Relaxed structures from a DFT study of interstitial F in amorphous InGaZnO4

They can include metastable forms and reference structures, such as a clean host or a free molecule. Learned potentials proposed many of the starting structures, and made any amorphous part.

A periodic cell (24 Ga, 24 In, 96 O and 24 Zn atoms), relaxed in r2SCAN:
168
Lattice="12.9229 0 0 0 12.9229 0 0 0 12.9229" pbc="T T T"
O 5.695 0.814 0.077
Ga 7.059 4.969 0.224
O 12.111 5.578 0.201
Ga 12.743 10.723 0.283
O 8.704 8.337 0.444
In 3.676 0.557 0.641
O 1.487 4.156 0.601
O 11.408 9.588 0.772
O 10.895 0.249 0.853
O 8.76 5.534 0.884
O 6.422 10.59 0.901
In 6.715 8.55 1.031
Ga 3.306 4.148 1.104
O 8.063 0.178 1.267
O 4.745 8.073 1.334
O 3.399 11.07 1.312
Ga 0.049 0.632 1.573
O 12.149 2.419 1.559
O 6.973 3.627 1.655
O 0.29 11.681 1.715
Zn 6.562 1.312 1.78
Ga 9.011 7.088 1.827
In 12.796 4.462 1.948
Ga 1.806 6.975 1.875
O 1.985 0.827 1.952
In 9.255 3.761 1.952
Ga 5.139 11.18 2.036
Ga 9.622 0.036 2.182
O 3.21 5.819 2.153
O 4.954 0.021 2.435
Zn 2.081 11.767 2.535
O 3.628 3.258 2.71
O 7.338 7.348 2.723
O 2.28 8.557 2.725
Zn 10.95 9.557 2.66
O 10.416 7.64 2.791
O 0.428 6.332 2.93
O 10.971 4.461 3.004
Ga 4.097 8.497 2.975
O 10.159 11.449 3.111
O 9.556 1.613 3.25
O 5.002 10.036 3.44
O 12.604 0.699 3.506
Ga 6.786 3.685 3.585
O 6.524 1.841 3.717
In 2.097 2.146 3.669
In 11.48 2.431 3.813
Zn 3.848 4.965 3.76
O 0.515 3.449 3.868
O 8.482 4.361 3.877
Zn 11.295 6.326 3.857
O 12.296 9.786 4.114
O 5.732 5.03 4.158
Ga 6.435 6.736 4.242
Zn 1.318 9.351 4.237
Zn 5.047 0.63 4.309
O 1.703 11.27 4.304
O 4.746 7.555 4.407
In 12.498 11.893 4.558
Zn 8.185 1.312 4.732
Zn 9.17 11.249 4.733
Zn 1.074 6.317 4.831
O 7.981 9.76 4.779
O 3.246 1.007 4.856
Zn 6.037 10.186 5.042
O 2.854 5.511 5.361
O 12.276 5.709 5.506
Zn 9.283 4.028 5.618
O 10.339 7.748 5.583
O 1.678 8.017 5.618
O 5.087 12.038 5.579
O 11.078 2.92 5.834
Ga 8.617 8.367 5.789
Zn 11.442 9.308 5.774
O 8.164 12.577 5.809
Zn 12.909 3.887 5.935
O 7.224 7.135 5.855
Zn 3.538 7.366 5.893
O 7.854 2.755 5.962
O 10.856 11.477 5.986
In 2.774 12.228 5.957
O 1.79 3.028 6.365
O 0.611 12.78 6.375
Ga 2.928 4.394 6.832
Zn 10.977 6.293 6.837
O 5.895 9.813 6.941
Zn 6.461 12.021 6.911
O 2.497 10.441 6.956
O 4.619 3.822 7.329
Zn 1.275 9.004 7.287
O 9.729 4.861 7.367
O 12.361 9.587 7.445
O 8.615 8.791 7.609
In 9.371 12.31 7.566
Ga 7.688 2.201 7.656
O 4.172 7.715 7.715
Zn 4.133 9.896 7.661
O 2.966 0.591 7.828
In 1.035 1.599 7.76
In 6.559 8.032 7.838
In 12.393 11.673 7.78
O 6.285 1.003 7.898
O 9.273 1.379 8.127
In 10.885 2.701 8.064
O 12.788 3.518 8.065
In 4.457 1.986 8.294
O 2.262 5.398 8.251
O 12.059 0.835 8.509
O 11.308 7.192 8.463
O 7.561 11.744 8.628
Zn 5.875 4.656 8.674
In 10.383 9.059 8.733
O 10.53 11.179 8.841
O 7.51 3.583 8.854
O 7.078 6.213 8.904
Ga 2.963 6.981 8.928
Ga 8.81 4.98 8.999
O 1.433 8.048 9.067
Zn 0.77 4.585 9.328
O 4.086 10.853 9.35
O 0.83 11.674 9.51
Ga 12.665 7.465 9.641
Ga 6.46 12.895 9.704
O 10.068 3.645 9.829
In 2.883 12.548 9.812
O 6.355 8.785 9.907
O 4.755 0.793 10.041
O 1.537 1.449 10.006
O 4.75 3.567 9.994
Zn 7.991 10.511 10.137
O 9.018 8.875 10.439
In 12.62 0.374 10.524
O 3.892 6.526 10.455
O 11.829 8.876 10.535
O 9.235 5.917 10.607
O 12.767 5.89 10.554
Ga 5.171 10.05 10.564
Zn 0.319 10.173 10.554
O 7.374 1.115 10.813
In 7.621 7.25 10.787
O 1.936 4.46 10.952
Ga 3.75 4.734 10.955
O 6.377 11.42 10.986
In 8.794 2.525 11.058
O 10.57 1.056 11.239
In 5.577 2.261 11.533
O 12.363 3.25 11.521
In 10.915 4.878 11.51
O 11.898 11.511 11.69
O 7.109 3.743 11.786
O 4.091 9.28 11.838
In 1.477 2.563 11.882
O 3.003 12.259 11.895
O 8.997 11.199 11.952
In 10.126 9.317 12.138
Ga 0.842 5.576 12.225
Ga 10.308 12.408 12.171
O 1.211 9.938 12.289
O 6.472 6.73 12.495
In 4.07 7.188 12.514
Ga 2.917 10.529 12.535
O 0.255 0.954 12.555
Ga 11.45 2.11 12.727
O 3.482 2.487 12.653
O 4.351 5.012 12.7
Zn 7.165 12.101 12.743
O 9.875 3.193 12.851
O 1.901 6.967 12.92

A periodic cell (1 F, 24 Ga, 24 In, 96 O and 24 Zn atoms, charge -1), relaxed in r2SCAN:
169
Lattice="12.9229 0 0 0 12.9229 0 0 0 12.9229" pbc="T T T"
O 1.938 6.942 0.018
O 5.725 0.796 0.077
Ga 7.041 5.003 0.218
O 12.222 5.446 0.284
Ga 12.758 10.739 0.262
In 3.693 0.563 0.633
O 1.563 4.093 0.636
O 8.665 8.517 0.62
O 11.394 9.677 0.771
O 10.936 0.188 0.898
O 8.724 5.586 0.899
O 6.377 10.616 0.897
Ga 3.365 4.148 1.126
In 6.681 8.577 1.067
O 8.083 0.165 1.293
O 4.721 8.073 1.346
O 3.385 11.073 1.317
Ga 0.003 0.629 1.545
O 12.123 2.419 1.544
O 6.977 3.642 1.651
O 0.319 11.692 1.694
Zn 6.578 1.304 1.778
Ga 9.002 7.145 1.833
O 1.979 0.845 1.922
In 9.273 3.826 1.938
Ga 1.824 6.954 1.891
In 12.86 4.42 1.995
Ga 5.115 11.197 2.046
Ga 9.646 0.016 2.201
O 3.231 5.803 2.188
O 4.932 0.037 2.442
Zn 2.078 11.802 2.536
Zn 10.952 9.559 2.644
O 3.673 3.241 2.729
O 7.314 7.342 2.747
O 2.275 8.548 2.738
O 10.429 7.638 2.804
O 10.991 4.449 3.025
O 0.453 6.319 2.959
Ga 4.088 8.494 2.991
O 10.184 11.443 3.151
O 9.568 1.582 3.277
O 4.999 10.035 3.441
O 12.614 0.7 3.496
In 2.108 2.129 3.643
Ga 6.792 3.683 3.573
O 6.528 1.839 3.707
In 11.472 2.419 3.819
Zn 3.851 4.945 3.798
Zn 11.31 6.312 3.847
O 0.527 3.426 3.878
O 8.488 4.355 3.868
O 12.299 9.788 4.113
O 5.736 5.013 4.188
Zn 1.316 9.361 4.238
Zn 5.05 0.646 4.316
Ga 6.425 6.727 4.252
O 1.702 11.28 4.301
O 4.735 7.548 4.42
In 12.484 11.896 4.55
Zn 8.188 1.3 4.722
Zn 9.165 11.239 4.743
O 7.974 9.755 4.778
O 3.244 1.009 4.857
Zn 1.069 6.327 4.854
Zn 6.036 10.197 5.039
O 2.845 5.511 5.383
O 12.275 5.706 5.519
Zn 9.288 4.016 5.606
O 10.34 7.747 5.591
O 1.67 8.029 5.626
O 5.084 12.045 5.57
O 11.086 2.911 5.842
Ga 8.617 8.361 5.786
Zn 11.447 9.301 5.768
O 8.144 12.566 5.803
O 7.851 2.747 5.942
Zn 12.903 3.885 5.949
O 7.217 7.141 5.855
Zn 3.524 7.37 5.902
O 10.855 11.496 5.991
In 2.771 12.231 5.957
O 1.781 3.024 6.364
O 0.607 12.788 6.374
Ga 2.9 4.393 6.855
Zn 10.981 6.302 6.856
O 5.881 9.833 6.938
Zn 6.449 12.011 6.921
O 2.497 10.445 6.955
O 4.597 3.813 7.315
O 9.714 4.869 7.334
Zn 1.272 9.012 7.3
O 12.358 9.599 7.431
In 9.367 12.315 7.548
Ga 7.683 2.187 7.635
O 8.613 8.798 7.599
O 4.146 7.726 7.715
Zn 4.122 9.891 7.683
O 2.976 0.596 7.824
In 1.041 1.601 7.762
In 6.542 8.047 7.818
In 12.384 11.682 7.781
O 6.278 0.993 7.885
O 9.277 1.382 8.098
In 10.891 2.706 8.081
O 12.795 3.526 8.072
In 4.464 1.99 8.305
O 2.244 5.386 8.279
O 12.063 0.847 8.518
O 11.303 7.186 8.492
Zn 5.846 4.669 8.63
O 7.575 11.757 8.635
In 10.37 9.064 8.743
O 7.471 3.572 8.814
O 7.01 6.217 8.828
O 10.516 11.193 8.834
Ga 2.954 6.974 8.936
Ga 8.775 4.942 8.951
O 1.437 8.053 9.067
Zn 0.726 4.577 9.387
O 4.104 10.868 9.357
O 0.86 11.718 9.478
Ga 12.662 7.498 9.672
Ga 6.481 12.906 9.71
O 10.076 3.659 9.807
In 2.899 12.56 9.81
O 6.281 8.737 9.878
O 4.773 0.793 10.047
O 1.568 1.474 10.003
O 4.761 3.569 9.988
Zn 8.108 10.617 10.195
O 8.976 8.896 10.431
O 11.857 8.978 10.445
In 12.64 0.416 10.526
O 3.9 6.525 10.458
Zn 0.353 10.229 10.533
O 9.063 5.819 10.557
O 12.794 5.932 10.593
Ga 5.205 10.061 10.561
In 7.579 7.253 10.72
O 7.399 1.155 10.788
O 1.968 4.475 10.973
Ga 3.783 4.735 10.97
O 6.411 11.426 10.988
In 8.817 2.576 11.069
O 10.583 1.096 11.295
In 5.599 2.26 11.538
O 12.403 3.327 11.454
In 10.873 5.084 11.572
O 11.966 11.577 11.667
O 7.107 3.748 11.804
O 4.113 9.3 11.842
In 1.517 2.58 11.888
O 3.005 12.269 11.896
O 9.04 11.214 11.953
F 10.631 7.145 12.148
In 10.143 9.164 12.156
Ga 10.36 12.406 12.196
Ga 0.875 5.543 12.252
O 1.225 9.938 12.271
O 0.259 1.011 12.544
O 6.474 6.775 12.487
In 4.094 7.206 12.5
Ga 2.926 10.536 12.534
O 3.543 2.484 12.628
Ga 11.494 2.233 12.67
O 4.4 5.019 12.715
O 9.903 3.29 12.838
Zn 7.207 12.079 12.764

A periodic cell (1 F, 24 Ga, 24 In, 96 O and 24 Zn atoms, charge -1), relaxed in HSE06:
169
Lattice="12.9229 0 0 0 12.9229 0 0 0 12.9229" pbc="T T T"
O 1.922 6.935 0.025
O 5.709 0.829 0.076
Ga 7.086 5.016 0.212
Ga 12.763 10.724 0.241
O 12.218 5.435 0.29
In 3.693 0.578 0.624
O 1.556 4.094 0.635
O 8.667 8.533 0.647
O 11.403 9.667 0.754
O 10.944 0.15 0.908
O 8.75 5.611 0.914
O 6.369 10.589 0.906
Ga 3.354 4.162 1.122
In 6.683 8.555 1.064
O 8.093 0.168 1.266
O 4.731 8.048 1.335
O 3.378 11.056 1.316
Ga 12.904 0.61 1.533
O 12.114 2.401 1.532
O 7.015 3.671 1.643
O 0.343 11.689 1.649
Zn 6.584 1.28 1.773
O 1.978 0.848 1.912
In 9.287 3.853 1.932
Ga 1.812 6.942 1.893
Ga 9.009 7.167 1.856
In 12.862 4.387 1.986
Ga 5.1 11.175 2.04
O 3.222 5.804 2.192
Ga 9.642 12.915 2.195
O 4.929 0.017 2.425
Zn 2.074 11.812 2.527
Zn 10.948 9.576 2.636
O 3.666 3.255 2.72
O 2.276 8.529 2.736
O 7.318 7.348 2.757
O 10.44 7.639 2.822
O 11.006 4.418 3.015
O 0.456 6.285 2.959
Ga 4.089 8.472 2.977
O 10.09 11.385 3.108
O 9.578 1.534 3.293
O 4.989 10.015 3.434
O 12.566 0.658 3.476
In 2.124 2.128 3.613
Ga 6.812 3.682 3.556
O 6.526 1.842 3.689
In 11.466 2.39 3.814
Zn 3.87 4.956 3.798
Zn 11.352 6.289 3.804
O 0.521 3.377 3.862
O 8.513 4.32 3.865
O 12.306 9.829 4.112
O 5.761 5.012 4.172
Zn 1.318 9.372 4.223
Zn 5.037 0.643 4.297
Ga 6.428 6.732 4.26
O 1.716 11.296 4.303
O 4.728 7.529 4.407
In 12.529 11.91 4.601
Zn 8.186 1.298 4.719
Zn 9.149 11.241 4.742
O 3.231 1.011 4.846
O 7.954 9.762 4.816
Zn 1.073 6.328 4.867
Zn 6.015 10.196 5.045
O 2.848 5.5 5.391
O 12.275 5.701 5.513
Zn 9.295 3.99 5.619
O 10.327 7.796 5.62
O 1.673 8.037 5.614
O 5.08 12.052 5.568
O 11.091 2.887 5.837
Ga 8.602 8.375 5.817
Zn 11.441 9.341 5.765
O 8.142 12.565 5.814
O 7.847 2.736 5.943
Zn 12.886 3.868 5.948
O 7.202 7.156 5.864
Zn 3.522 7.366 5.9
O 10.859 11.52 5.981
In 2.782 12.242 5.962
O 1.763 3.027 6.392
O 0.615 12.788 6.398
Zn 10.971 6.325 6.838
Ga 2.888 4.389 6.866
O 2.517 10.458 6.942
Zn 6.449 12.023 6.921
O 5.869 9.835 6.951
O 4.574 3.804 7.342
O 9.72 4.88 7.329
Zn 1.279 9.03 7.287
O 12.376 9.631 7.419
In 9.36 12.311 7.542
Ga 7.686 2.183 7.635
O 8.597 8.795 7.631
O 4.128 7.729 7.72
Zn 4.117 9.896 7.713
O 2.98 0.611 7.838
In 1.045 1.601 7.78
In 6.535 8.061 7.832
In 12.381 11.689 7.797
O 6.279 1.001 7.894
O 9.284 1.376 8.071
In 10.897 2.681 8.091
O 12.782 3.505 8.087
In 4.473 1.988 8.316
O 2.235 5.389 8.284
O 12.075 0.838 8.539
O 11.314 7.213 8.473
Zn 5.847 4.672 8.635
O 7.577 11.772 8.646
O 7.472 3.588 8.782
O 6.991 6.237 8.837
In 10.361 9.06 8.754
O 10.505 11.181 8.804
Ga 8.794 4.924 8.946
Ga 2.939 6.976 8.937
O 1.429 8.056 9.058
Zn 0.711 4.58 9.389
O 4.095 10.872 9.387
O 0.869 11.726 9.48
Ga 12.657 7.507 9.666
Ga 6.49 12.916 9.724
O 10.062 3.631 9.801
In 2.906 12.571 9.82
O 6.29 8.752 9.89
O 4.78 0.8 10.047
O 1.569 1.473 10.011
O 4.763 3.579 10.009
Zn 8.103 10.609 10.192
O 8.977 8.888 10.447
O 11.853 8.985 10.433
In 12.659 0.41 10.535
O 9.081 5.817 10.539
O 3.871 6.532 10.465
Zn 0.361 10.223 10.518
O 12.784 5.944 10.592
Ga 5.209 10.066 10.575
In 7.585 7.243 10.702
O 7.397 1.19 10.773
O 1.958 4.477 10.977
Ga 3.769 4.742 10.974
O 6.417 11.432 10.996
In 8.826 2.578 11.095
O 10.588 1.103 11.317
In 5.609 2.274 11.537
O 12.405 3.351 11.454
In 10.876 5.095 11.577
O 11.978 11.585 11.658
O 7.122 3.752 11.811
In 1.517 2.587 11.886
O 4.115 9.304 11.851
O 9.061 11.212 11.946
O 3.014 12.276 11.902
F 10.632 7.15 12.151
In 10.127 9.161 12.17
Ga 10.376 12.405 12.198
Ga 0.862 5.539 12.25
O 1.235 9.939 12.251
O 0.254 1.03 12.532
O 6.509 6.768 12.477
In 4.063 7.213 12.498
Ga 2.926 10.544 12.531
O 3.529 2.494 12.626
Ga 11.505 2.25 12.657
O 4.371 5.043 12.712
O 9.912 3.307 12.838
Zn 7.228 12.034 12.78

A periodic cell (24 Ga, 24 In, 96 O and 24 Zn atoms), relaxed in HSE06:
168
Lattice="12.9229 0 0 0 12.9229 0 0 0 12.9229" pbc="T T T"
O 1.881 6.963 0.008
O 5.68 0.849 0.073
Ga 7.11 4.982 0.218
O 12.104 5.557 0.198
Ga 12.749 10.707 0.261
O 8.709 8.367 0.49
In 3.676 0.575 0.631
O 1.48 4.162 0.603
O 11.415 9.579 0.752
O 10.903 0.232 0.855
O 8.792 5.555 0.9
O 6.407 10.559 0.903
In 6.715 8.526 1.031
Ga 3.297 4.16 1.101
O 8.071 0.177 1.241
O 4.752 8.046 1.323
O 3.389 11.049 1.312
Ga 0.033 0.614 1.564
O 12.152 2.403 1.553
O 7.01 3.653 1.647
O 0.308 11.676 1.674
Zn 6.568 1.291 1.772
O 1.98 0.828 1.943
In 9.27 3.78 1.95
In 12.799 4.432 1.941
Ga 1.795 6.961 1.882
Ga 9.02 7.107 1.851
Ga 5.122 11.159 2.028
Ga 9.621 0.023 2.171
O 3.202 5.819 2.16
O 4.948 0.003 2.414
Zn 2.075 11.776 2.527
O 3.62 3.27 2.704
O 7.341 7.35 2.733
O 2.281 8.537 2.728
Zn 10.949 9.572 2.651
O 10.429 7.639 2.811
O 0.43 6.298 2.932
O 10.987 4.431 2.996
Ga 4.098 8.475 2.962
O 10.076 11.405 3.067
O 9.563 1.585 3.25
O 4.998 10.014 3.43
O 12.553 0.655 3.486
In 2.112 2.144 3.64
Ga 6.806 3.685 3.567
O 6.521 1.845 3.697
In 11.477 2.403 3.809
Zn 3.865 4.974 3.762
Zn 11.335 6.3 3.821
O 0.51 3.402 3.859
O 8.504 4.332 3.875
O 5.754 5.026 4.148
O 12.3 9.821 4.114
Zn 1.319 9.362 4.227
Zn 5.034 0.627 4.287
Ga 6.437 6.738 4.25
O 1.713 11.284 4.305
O 4.738 7.533 4.395
In 12.536 11.904 4.605
Zn 8.185 1.317 4.723
Zn 9.16 11.254 4.726
O 3.232 1.006 4.844
Zn 1.075 6.318 4.848
O 7.967 9.77 4.818
Zn 6.019 10.187 5.045
O 2.856 5.499 5.37
O 12.275 5.703 5.505
Zn 9.292 4.003 5.63
O 10.324 7.793 5.619
O 1.679 8.024 5.612
O 5.084 12.045 5.572
O 11.083 2.896 5.83
Ga 8.602 8.383 5.821
Zn 11.439 9.342 5.774
O 8.166 12.582 5.812
Zn 12.894 3.868 5.933
O 7.21 7.152 5.863
Zn 3.535 7.362 5.892
O 7.852 2.746 5.961
O 10.86 11.502 5.977
In 2.781 12.237 5.96
O 1.773 3.03 6.395
O 0.617 12.78 6.397
Ga 2.916 4.388 6.844
Zn 10.969 6.315 6.828
O 5.881 9.81 6.949
O 2.515 10.452 6.941
Zn 6.463 12.045 6.902
Zn 1.28 9.023 7.28
O 4.596 3.81 7.355
O 9.738 4.865 7.368
O 12.375 9.619 7.438
O 8.597 8.79 7.645
In 9.364 12.311 7.557
Ga 7.693 2.2 7.654
O 4.157 7.716 7.721
Zn 4.13 9.904 7.689
O 2.969 0.603 7.84
In 1.039 1.597 7.778
In 6.546 8.042 7.843
In 12.387 11.682 7.795
O 6.287 1.012 7.903
O 9.283 1.377 8.099
In 10.891 2.683 8.076
O 12.777 3.5 8.082
In 4.465 1.98 8.303
O 2.257 5.399 8.257
O 12.07 0.829 8.527
O 11.317 7.219 8.452
O 7.559 11.758 8.629
Zn 5.872 4.657 8.678
In 10.375 9.058 8.744
O 7.508 3.599 8.823
O 10.516 11.169 8.809
O 7.059 6.23 8.905
Ga 2.95 6.983 8.93
Ga 8.82 4.962 8.994
O 1.424 8.048 9.06
Zn 0.76 4.591 9.328
O 4.073 10.857 9.379
O 0.837 11.688 9.51
Ga 12.658 7.476 9.642
Ga 6.472 12.902 9.713
O 10.058 3.624 9.833
In 2.889 12.561 9.823
O 6.364 8.806 9.913
O 4.765 0.798 10.039
O 1.542 1.45 10.015
O 4.754 3.576 10.018
Zn 7.966 10.48 10.108
In 12.638 0.375 10.532
O 3.865 6.532 10.464
O 9.017 8.861 10.459
O 11.824 8.888 10.524
Zn 0.324 10.175 10.54
O 9.238 5.903 10.593
O 12.758 5.902 10.554
Ga 5.171 10.059 10.579
O 7.375 1.152 10.79
In 7.622 7.236 10.761
O 1.926 4.464 10.958
Ga 3.738 4.74 10.963
O 6.386 11.425 10.989
In 8.808 2.523 11.091
O 10.578 1.06 11.253
In 5.595 2.273 11.526
O 12.365 3.26 11.521
In 10.919 4.876 11.502
O 11.914 11.524 11.681
O 7.13 3.744 11.794
O 4.091 9.285 11.846
In 1.475 2.572 11.882
O 9.019 11.201 11.95
O 3.014 12.267 11.903
Ga 0.829 5.572 12.226
In 10.102 9.321 12.155
Ga 10.329 12.407 12.17
O 1.22 9.941 12.268
O 0.254 0.97 12.545
O 6.516 6.725 12.485
In 4.032 7.197 12.513
Ga 2.916 10.537 12.532
Ga 11.461 2.116 12.722
O 3.463 2.501 12.656
O 4.323 5.04 12.7
Zn 7.191 12.049 12.757
O 9.886 3.198 12.858
